Relaxed structures: C2/m Ni3Sn4(001) on P-4m2 CdZnTe2(001) [zincblende (100)]

3 cells of Ni3Sn4(001) on 4 of CdZnTe2(001), with [130] along [010]; the film is strained by +3.4% and +3.3% in the plane and −2.4% along its normal. The learned potential PET-MAD placed the film on the substrate, for up to three pairs of terminations. DFT then relaxed up to 6 Å on each side of the interface, with the rest of the substrate held and the rest of the film rigid, and the same atoms of each slab alone.

The strained slab of C2/m Ni3Sn4(001) alone (27 Ni and 36 Sn atoms), relaxed in r2SCAN+rVV10:
63
Lattice="0 8.861 0 -8.861 0 0 0 0 25.92" pbc="T T F"
Sn -6.668 2.551 6.58
Ni -0.378 2.933 6.644
Sn -0.761 5.505 6.58
Ni -3.332 5.886 6.644
Sn -3.715 8.459 6.58
Ni -6.286 8.84 6.644
Sn -0.052 0.305 7.027
Sn -3.006 3.259 7.027
Sn -5.959 6.213 7.027
Ni -4.708 1.559 8.012
Ni -7.661 4.513 8.012
Ni -1.754 7.466 8.012
Sn -0.529 2.782 9.054
Sn -3.483 5.736 9.054
Sn -6.437 8.69 9.054
Sn -2.893 0.419 9.534
Sn -5.847 3.373 9.534
Sn -8.8 6.327 9.534
Ni -0.224 0.133 9.697
Ni -3.178 3.087 9.697
Ni -6.131 6.041 9.697
Ni -1.386 1.92 11.311
Ni -4.34 4.874 11.311
Ni -7.293 7.828 11.311
Sn -7.539 1.676 11.421
Sn -1.632 4.63 11.421
Sn -4.586 7.583 11.421
Sn -4.003 2.265 12.035
Sn -6.956 5.218 12.035
Sn -1.049 8.172 12.035
Ni -5.706 0.575 12.962
Ni -8.66 3.528 12.962
Ni -2.752 6.482 12.962
Sn -1.502 1.843 13.89
Sn -4.456 4.797 13.89
Sn -7.41 7.751 13.89
Sn -6.825 2.433 14.498
Sn -0.917 5.387 14.498
Sn -3.871 8.341 14.498
Ni -4.12 2.189 14.613
Ni -7.074 5.143 14.613
Ni -1.166 8.097 14.613
Ni -2.341 1.007 16.207
Ni -5.294 3.961 16.207
Ni -8.248 6.915 16.207
Sn -8.536 0.716 16.375
Sn -2.629 3.67 16.375
Sn -5.582 6.623 16.375
Sn -4.966 1.334 16.864
Sn -7.92 4.288 16.864
Sn -2.012 7.242 16.864
Ni -0.8 2.544 17.913
Ni -3.754 5.497 17.913
Ni -6.707 8.451 17.913
Sn -2.487 0.859 18.906
Sn -5.441 3.812 18.906
Sn -8.395 6.766 18.906
Ni -5.122 1.177 19.278
Sn -7.687 1.565 19.315
Ni -8.075 4.13 19.278
Sn -1.78 4.519 19.315
Ni -2.168 7.084 19.278
Sn -4.733 7.473 19.315
